Relaxed structures: amorphous Al55La29Nb16 oxide

A learned potential made each cell by melting and quenching, and DFT then relaxed it at 0 K.

A cell of the glass, with its volume free (Al21La11Nb6O63), relaxed in r2SCAN+rVV10:
101
Lattice="11.0243 0 0 0 11.0243 0 0 0 11.0243" pbc="T T T"
Al 0.906 9.119 0.279
O 2.525 9.805 0.308
O 6.086 3.003 0.48
O 8.365 0.175 0.714
O 1.761 5.179 0.701
La 0.927 2.796 0.756
Al 4.571 3.832 0.838
La 5.836 7.616 0.808
O 9.591 5.457 1.188
La 6.151 0.738 1.409
Nb 9.32 9.796 1.423
O 4.778 5.441 1.554
O 5 9.786 1.599
O 3.458 2.745 1.668
O 7.917 8.664 1.784
O 0.122 8.774 1.861
Al 3.305 9.871 1.941
La 0.761 6.499 2.337
O 10.591 1.792 2.45
O 7.096 6.137 2.501
O 2.508 0.275 2.675
Al 8.678 5.432 2.665
O 2.748 8.435 2.829
Al 3.334 1.808 3.138
O 9.495 10.322 3.218
O 7.497 1.514 3.362
O 0.519 4.133 3.423
O 5.282 7.723 3.384
O 5.586 3.7 3.518
Nb 5.316 5.516 3.457
O 8.677 3.954 3.594
O 4.838 1.151 3.823
O 9.622 6.517 3.753
Nb 10.069 2.779 3.875
O 3.598 5.978 4.133
La 0.867 9.873 4.075
Al 8.41 0.295 4.177
La 7.53 7.974 4.171
Al 6.165 2.243 4.279
O 1.002 7.416 4.518
O 2.728 2.655 4.574
Nb 3.796 8.027 4.601
Al 1.45 3.784 4.921
O 7.284 10.284 4.915
O 9.598 1.197 5.041
O 6.422 5.951 5.035
O 3.089 9.708 4.985
O 9.577 8.49 5.444
O 0.092 2.863 5.6
Nb 10.54 6.82 5.562
O 1.276 0.37 5.712
O 5.335 8.731 5.898
O 6.316 2.521 5.97
O 1.248 5.161 6.005
La 3.516 0.693 6.087
O 3.166 7.354 6.324
Al 10.849 1.104 6.392
O 9.407 5.532 6.412
Al 6.572 9.872 6.419
La 7.082 4.983 6.959
Al 2.469 5.898 6.961
O 11.003 7.775 7.233
Al 9.578 9.058 7.223
O 10.042 10.731 7.23
O 7.768 9.01 7.324
O 6.011 0.232 7.382
Al 6.873 1.869 7.525
O 8.536 2.455 7.606
O 3.876 5.146 7.691
O 0.377 1.789 7.938
O 3.31 2.295 7.898
O 6.586 6.832 8.148
La 10.265 3.93 8.208
La 4.515 7.909 8.175
O 5.926 3.239 8.461
Al 4.221 3.66 8.533
O 1.658 6.41 8.469
O 3.856 10.247 8.624
Al 1.803 2.23 8.796
Al 10.969 7.323 9.009
Al 7.641 8.071 9.002
O 9.463 8.476 8.985
Al 5.683 10.882 9.193
O 1.564 3.901 9.325
La 9.538 0.652 9.415
O 7.069 1.23 9.429
O 10.127 5.87 9.459
O 6.324 9.244 9.585
O 8.062 4.284 9.798
Al 6.913 3 9.973
Nb 2.464 5.64 10.07
Al 3.192 10.964 10.132
O 1.969 1.179 10.161
O 3.931 4.172 10.221
O 10.329 2.546 10.322
O 3.848 6.888 10.26
O 4.763 0.586 10.532
O 7.728 7.056 10.534
O 0.94 7.607 10.483
Al 8.815 5.665 10.614
O 10.613 10.187 10.916

A cell of the glass, with its volume free (Al21La11Nb6O63), relaxed in r2SCAN+rVV10:
101
Lattice="10.8638 0 0 0 10.8638 0 0 0 10.8638" pbc="T T T"
O 4.95 6.553 0.093
O 4.64 10.74 0.199
O 10.578 1.888 0.294
O 7.729 10.666 0.628
O 0.796 4.194 0.876
Nb 8.043 4.755 0.968
Al 10.265 8.149 0.954
O 8.186 2.694 1.402
O 3.536 3.387 1.399
O 10.177 9.813 1.383
O 2.186 8.855 1.519
O 2.59 6.181 1.63
O 5.911 8.871 1.638
O 5.559 1.765 1.751
O 7.436 6.182 1.882
Nb 5.269 10.592 1.912
Nb 10.349 2.618 1.966
O 0.001 6.989 2.139
Al 8.651 10.414 2.146
Nb 2.106 4.433 2.169
La 4.939 6.903 2.428
O 9.497 4.439 2.475
O 1.291 2.297 2.558
Al 7.055 2.196 2.738
Al 1.701 7.637 2.742
O 9.622 0.984 2.805
Al 4.674 3.103 2.79
O 6.29 3.893 2.82
La 1.12 10.642 3.049
O 6.956 0.285 3.059
O 3.798 10.606 3.099
Al 10.39 5.754 3.302
O 8.567 9.291 3.554
O 3.657 4.351 3.655
O 1.061 4.972 3.698
O 2.974 7.31 3.941
O 0.756 8.671 3.929
O 4.565 2.046 4.259
O 7.73 2.354 4.382
O 10.413 2.788 4.431
Al 7.138 9.932 4.385
O 5.759 8.91 4.454
Al 3.947 0.464 4.748
La 7.575 4.909 4.696
O 5.446 6.229 4.679
O 9.521 6.279 4.686
Nb 9.305 1.486 5.074
O 10.628 0.042 5.245
O 2.236 0.63 5.164
Al 4.419 4.886 5.185
La 9.815 8.518 5.512
La 1.683 3.316 5.554
O 5.732 3.907 5.746
Al 2.641 7.042 5.653
Al 5.632 7.695 5.687
O 7.799 10.555 5.886
O 5.176 0.394 6.004
O 2.986 5.352 6.047
Al 5.25 2.246 6.101
O 7.238 7.271 6.291
O 1.057 7.291 6.369
O 4.032 7.829 6.547
O 9.242 2.102 6.777
O 3.685 2.744 6.839
Nb 1.149 0.054 6.868
O 0.211 4.384 6.869
O 7.966 4.61 7.203
Al 0.206 6.065 7.245
Al 6.583 10.838 7.268
O 6.533 1.901 7.415
O 2.703 10.15 7.46
Al 7.843 6.312 7.614
Al 7.958 2.923 7.654
O 10.698 9.836 7.659
O 0.939 1.626 7.754
O 9.524 6.881 7.858
Al 3.877 8.971 7.935
O 5.537 9.507 8.04
Al 3.822 3.371 8.456
O 4.528 4.95 8.764
O 7.633 10.668 8.795
O 0.595 5.859 8.976
O 6.907 6.639 9.03
La 10.78 3.533 9.124
O 8.592 2.597 9.258
O 2.294 3.577 9.354
O 4.533 2.143 9.477
O 3.168 8.338 9.455
Al 10.067 6.848 9.639
Al 5.786 5.552 9.797
La 9.801 10.695 9.776
La 2.721 5.989 10.015
La 6.623 8.791 10.122
La 6.657 1.714 10.263
O 1.428 10.644 10.312
O 0.585 7.874 10.475
O 9.013 8.074 10.51
O 6.64 4.262 10.638
O 9.307 5.387 10.553
Al 1.976 9.029 10.613
La 2.747 1.61 10.734

A cell of the glass, with its volume free (Al21La11Nb6O63), relaxed in r2SCAN+rVV10:
101
Lattice="11.1516 0 0 0 11.1516 0 0 0 11.1516" pbc="T T T"
O 3.544 1.116 0.091
O 7.757 3.181 0.088
Al 3.552 5.369 0.079
O 4.065 3.819 0.779
Al 8.086 10.056 0.811
Al 0.494 1.33 0.872
O 8.062 6.874 0.851
O 3.021 9.484 0.93
O 4.157 6.644 1.154
Nb 8.381 1.929 1.28
Al 3.39 2.33 1.332
O 10.231 2.286 1.335
La 0.165 4.582 1.427
O 6.437 9.794 1.448
O 6.108 1.585 1.477
O 0.536 10.897 1.499
O 9.405 9.124 1.656
O 1.656 2.29 1.874
Al 8.964 7.472 2.197
O 10.422 6.565 2.393
Al 6.026 0.111 2.461
O 8.157 0.256 2.466
Al 10.73 9.921 2.522
O 1.85 5.969 2.71
Nb 2.719 9.729 2.721
La 5.751 3.65 2.788
Al 3.499 6.553 2.78
O 8.101 3.022 2.919
O 3.852 2.196 3.034
O 0.844 8.765 3.046
O 4.406 10.548 2.957
Al 0.644 7.033 3.393
Al 2.239 1.788 3.61
O 4.522 5.447 3.632
O 3.43 8.176 3.564
O 1.986 0.027 3.816
O 10.718 4.082 3.759
O 8.419 7.793 3.903
O 9.956 10.406 4.048
O 6.333 0.574 4.191
Al 8.142 0.32 4.278
Nb 9.147 3.633 4.523
O 7.986 5.112 4.614
Al 9.116 9.093 4.936
La 5.43 9.359 4.921
O 8.895 1.716 5.054
O 1.538 2.343 5.069
O 5.452 3.627 5.087
Al 7.61 6.716 5.104
O 0.463 6.769 5.083
O 5.866 6.957 5.165
O 7.772 10.073 5.417
Nb 4.756 5.309 5.636
O 3.053 5.834 5.842
La 0.613 0.023 5.949
La 1.084 4.448 6.073
O 10.196 8.919 6.245
O 9.918 3.613 6.306
Al 0.201 7.664 6.534
La 5.551 1.777 6.576
O 8.052 7.399 6.637
O 4.586 10.39 6.568
Al 9.114 2.079 6.972
O 9.791 0.45 7.118
O 7.504 2.733 7.183
O 3.999 3.812 7.327
O 5.87 5.659 7.386
O 1.21 8.91 7.393
O 0.039 6.337 7.64
O 1.059 1.288 7.759
Al 6.796 7.099 7.821
La 8.518 9.811 8.08
O 5.966 8.572 8.209
Al 5.182 10.274 8.247
O 6.739 0.062 8.258
O 4.324 0.94 8.508
O 1.318 4.341 8.473
Al 4.936 4.685 8.55
O 9.622 2.343 8.745
Al 10.848 1.077 8.926
La 2.589 2.35 9.023
La 8.211 4.121 9.089
Nb 0.782 9.046 9.226
O 5.899 3.444 9.279
O 7.638 6.599 9.311
O 10.576 10.463 9.28
Nb 0.628 5.82 9.417
O 1.7 7.417 9.745
O 10.344 7.843 9.741
O 2.043 10.293 9.703
O 4.412 5.8 9.775
O 4.828 10.021 10.028
La 6.041 1.366 10.202
O 0.672 1.643 10.348
O 10.277 5.221 10.401
Al 8.765 7.419 10.437
O 7.949 9.031 10.462
Al 3.357 10.59 10.765
La 5.691 7.979 10.872
O 1.81 5.09 10.983
O 8.269 0.485 11.129

A cell of the glass, with its volume free (Al21La11Nb6O63), relaxed in r2SCAN+rVV10:
101
Lattice="10.9808 0 0 0 10.9808 0 0 0 10.9808" pbc="T T T"
La 8.039 3.374 0.216
O 0.684 6.988 0.155
O 6.487 9.97 0.172
Al 7.641 6.497 0.255
Al 6.017 0.659 0.393
La 2.837 2.875 0.524
O 0.909 1.431 0.597
O 9.267 5.612 0.778
O 4.388 0.964 0.92
O 6.633 5.039 0.871
Al 4.957 5.294 1.144
O 10.694 10.141 1.151
O 0.787 4.43 1.431
La 8.435 9.621 1.521
O 7.077 1.351 1.653
O 4.626 6.918 1.694
O 7.365 7.405 1.863
La 2.416 7.691 1.884
O 4.072 4.143 2.087
O 9.332 2.771 2.429
Al 5.688 8 2.688
La 0.146 0.86 2.832
O 6.458 9.658 3.016
La 4.344 0.087 3.06
O 2.418 2.599 3.227
O 2.071 10.51 3.32
Nb 7.832 2.069 3.386
O 6.585 3.393 3.447
O 4.106 8.652 3.362
O 8.691 0.163 3.492
O 1.994 5.753 3.54
Al 7.989 6.875 3.475
O 9.418 7.879 3.643
Nb 3.193 4.365 3.856
La 10.51 4.392 3.851
O 8.205 5.273 4.125
O 6.4 7.266 4.149
O 4.776 5.185 4.44
Al 7.309 10.329 4.387
O 6.525 0.879 4.668
O 0.397 2.297 4.699
Al 6.516 4.771 4.777
O 10.832 10.168 4.81
O 3.985 1.423 4.914
Al 2.24 1.996 5.03
Al 1.602 10.097 4.967
O 8.761 2.59 5.14
Al 9.793 8.792 5.077
O 2.036 8.43 5.336
O 2.755 3.603 5.63
O 8.222 9.415 5.55
Al 5.446 1.808 5.715
La 4.648 7.495 5.672
O 6.305 3.314 5.949
O 0.052 5.601 5.944
O 1.784 0.522 5.992
O 6.391 5.88 6.298
O 5.837 9.607 6.303
O 2.815 6.106 6.415
Nb 1.248 7.099 6.44
O 10.446 8.075 6.537
La 10.413 1.064 6.558
Al 7.929 3.116 6.645
O 8.41 4.7 7.21
Al 7.503 9.342 7.168
O 5.284 1.249 7.402
O 10.816 3.338 7.416
Al 10.133 4.948 7.366
Al 5.07 10.479 7.645
O 8.189 1.807 7.759
O 8.936 10.211 7.971
O 7.404 7.834 8.108
La 3.292 4.51 8.178
Nb 6.681 5.841 8.176
O 1.608 7.744 8.169
O 3.66 9.739 8.201
O 4.758 6.551 8.324
O 5.887 4.046 8.478
O 6.582 10.197 8.643
Al 5.458 2.361 8.808
O 10.615 5.861 8.772
Al 7.988 0.503 8.929
O 0.317 1.259 8.89
La 10.16 8.087 8.982
Al 0.227 2.995 9.073
Al 2.469 8.964 9.158
O 3.849 2.577 9.378
O 7.861 5.569 9.616
O 1.502 4.032 9.724
O 0.975 9.761 9.697
Al 6.892 8.785 9.839
O 6.596 1.557 9.918
Al 4.415 6.946 10.068
O 10.015 3.505 10.22
O 9.06 0.43 10.398
O 6.08 7.327 10.388
Nb 0.012 0.204 10.516
O 3.244 8.163 10.514
O 3.972 5.326 10.626
O 8.446 8.185 10.57
Nb 0.001 5.258 10.978

A cell of the glass, with its volume free (Al21La11Nb6O63), relaxed in r2SCAN+rVV10:
101
Lattice="10.8859 0 0 0 10.8859 0 0 0 10.8859" pbc="T T T"
Al 0.362 8.539 0.037
O 4.157 4.665 0.098
O 4.712 7.747 0.221
O 7.432 9.666 0.178
O 9.591 4.548 0.414
Al 7.987 5.304 0.408
Al 0.465 4.63 0.548
La 1.635 1.139 0.753
O 7.879 2.138 0.887
O 3.313 10.064 0.934
O 5.653 0.705 1.031
O 9.852 8.288 1.101
La 5.512 3.078 1.257
O 1.56 7.928 1.307
La 3.538 6.417 1.47
Al 8.287 8.971 1.522
O 7.142 5.072 1.904
O 10.667 1.823 2.094
Al 4.596 10.696 2.142
Al 2.217 9.297 2.157
O 0.672 4.92 2.272
O 8.761 10.477 2.404
O 3.586 1.226 2.535
O 0.873 10.276 2.593
O 7.724 7.896 2.818
Al 10.33 0.32 2.915
La 9.003 3.294 2.866
O 4.523 4.343 2.992
O 6.104 10.239 3.073
La 10.544 7.301 3.155
O 3.612 9.205 3.226
Al 7.266 6.189 3.287
O 5.417 7.037 3.421
Al 7.719 0.247 3.744
O 8.986 5.676 3.656
O 7.148 1.917 3.833
Al 1.465 4.525 3.772
O 2.713 5.8 3.875
Al 2.989 1.535 4.106
O 1.902 2.906 4.197
Nb 5.909 8.733 4.305
O 9.561 0.707 4.453
Nb 4.656 5.392 4.555
O 1.509 8.126 4.562
O 6.6 5.093 4.659
Al 2.843 9.243 4.931
O 2.415 0.109 5.02
O 7.515 9.919 5.044
O 9.485 3.307 5.215
O 0.669 5.341 5.158
O 4.162 1.749 5.405
Al 1.904 6.627 5.446
O 9.658 7.817 5.352
O 4.718 9.659 5.408
O 6.826 7.665 5.594
O 3.691 6.952 5.818
Al 9.755 1.719 5.893
La 6.296 2.671 5.972
O 4.348 4.296 5.95
La 9.125 5.385 6.037
Nb 8.415 8.694 6.347
Al 3.8 0.216 6.365
La 2.169 2.905 6.668
O 2.812 9.308 6.783
O 0.232 1.574 6.985
O 8.322 1.553 6.979
O 9.71 9.963 7.145
O 5.296 0.508 7.331
O 1.519 6.842 7.285
O 7.396 4.315 7.479
O 8.322 7.251 7.663
Nb 3.375 7.547 7.794
O 2.889 0.904 7.857
O 7.383 9.769 7.933
Al 8.561 0.149 7.993
O 5.189 8.16 7.981
La 1.04 10.283 8.041
Al 5.689 9.852 8.123
O 1.661 4.341 8.336
O 4.133 3.142 8.366
O 10.043 5.369 8.496
O 3.777 5.92 8.629
La 6.155 5.893 8.738
Al 0.861 5.954 8.757
Al 4.484 1.332 8.944
La 8.631 3.164 9.137
Al 9.275 6.888 9.104
O 2.695 8.541 9.296
O 10.83 7.635 9.433
O 6.299 1.646 9.491
O 4.786 10.387 9.542
O 8.88 0.788 9.567
Nb 2.988 3.891 9.722
O 6.957 4.311 10.262
O 8.022 6.717 10.286
O 3.575 2.054 10.435
Al 3.946 9.135 10.43
O 0.743 10.189 10.404
O 1.512 5.705 10.458
Nb 7.238 0.647 10.836
O 1.329 3.236 10.77

A cell of the glass, with its volume free (Al21La11Nb6O63), relaxed in r2SCAN+rVV10:
101
Lattice="11.0471 0 0 0 11.0471 0 0 0 11.0471" pbc="T T T"
Al 4.333 4.211 0.115
O 4.334 5.949 0.137
Nb 10.545 8.165 0.117
La 8.094 10.69 0.325
O 2.864 3.346 0.515
La 6.305 7.325 0.472
O 3.844 8.732 0.483
O 8.747 8.095 0.556
La 7.622 3.386 0.781
Nb 0.508 1.156 1.089
O 2.104 0.41 1.273
O 5.364 3.561 1.366
O 6.432 9.525 1.529
La 4.351 1.191 1.738
O 6.915 1.315 1.675
O 0.472 8.076 1.651
O 9.889 0.432 1.789
O 0.493 2.99 1.785
O 7.198 5.619 1.871
Al 2.146 3.654 2.078
O 1.49 5.235 2.447
Al 3.733 8.462 2.352
O 9.099 3.957 2.701
O 5.279 7.531 2.704
Al 10.858 4.378 2.83
O 10.272 6.107 2.8
Al 8.527 5.982 2.987
Al 0.913 6.913 2.962
O 3.941 10.042 3.131
La 5.188 4.951 3.229
O 3.175 2.862 3.273
Nb 6.841 9.042 3.283
O 0.722 0.798 3.418
Al 7.162 1.232 3.403
O 2.55 7.584 3.373
O 8.015 7.683 3.402
O 7.976 10.567 3.443
Nb 10.064 0.244 3.899
O 6.684 3.021 3.89
O 5.64 0.71 4.129
O 8.732 1.714 4.158
Al 8.346 3.518 4.273
O 10.218 9.512 4.307
O 0.326 3.798 4.416
O 7.987 5.364 4.602
Al 4.675 10.393 4.668
O 0.49 7.207 4.808
O 5.898 9.152 4.957
La 1.898 1.682 5.259
O 5.169 4.671 5.475
Al 10.278 8.275 5.522
O 10.629 0.882 5.714
O 4.037 7.29 5.842
Nb 2.234 7.475 5.776
O 9.04 3.634 5.914
Al 0.755 4.51 5.928
O 2.322 5.278 5.875
O 3.963 0.104 6.072
La 5.6 2.184 6.097
La 6.301 6.956 6.085
O 8.918 7.313 6.125
O 2.123 9.299 6.115
Al 8.923 5.451 6.204
Al 10.068 2.371 6.532
Al 3.838 4.758 6.618
O 0.655 3.005 6.879
O 3.573 3.014 6.921
O 10.638 5.481 6.872
O 10.344 9.111 7.082
Al 2.99 10.287 7.306
O 7.722 5.525 7.527
O 1.62 7.108 7.602
O 7.06 8.467 7.609
O 1.933 0.532 7.79
O 6.595 0.504 7.754
Al 8.873 8.403 7.821
O 9.255 1.67 7.877
O 6.732 3.141 7.913
O 4.761 5.634 7.932
La 10.749 11.004 8.444
Al 7.628 1.758 8.517
Al 6.854 9.977 8.465
Al 5.961 4.508 8.71
Nb 0.296 5.757 8.737
O 3.566 9.389 8.724
O 8.581 9.941 8.935
O 1.79 4.778 9
O 9.403 7.206 9.049
Al 8.474 5.691 9.096
La 2.691 2.312 9.216
O 9.924 4.751 9.503
La 3.172 7.08 9.498
O 4.763 3.577 9.631
O 7.034 5.26 10.008
O 6.029 9.595 9.967
O 0.789 7.03 10.136
O 7.866 1.685 10.231
O 0.501 1.521 10.31
Al 4.317 9.982 10.272
O 4.085 0.639 10.503
O 10.745 9.909 10.676
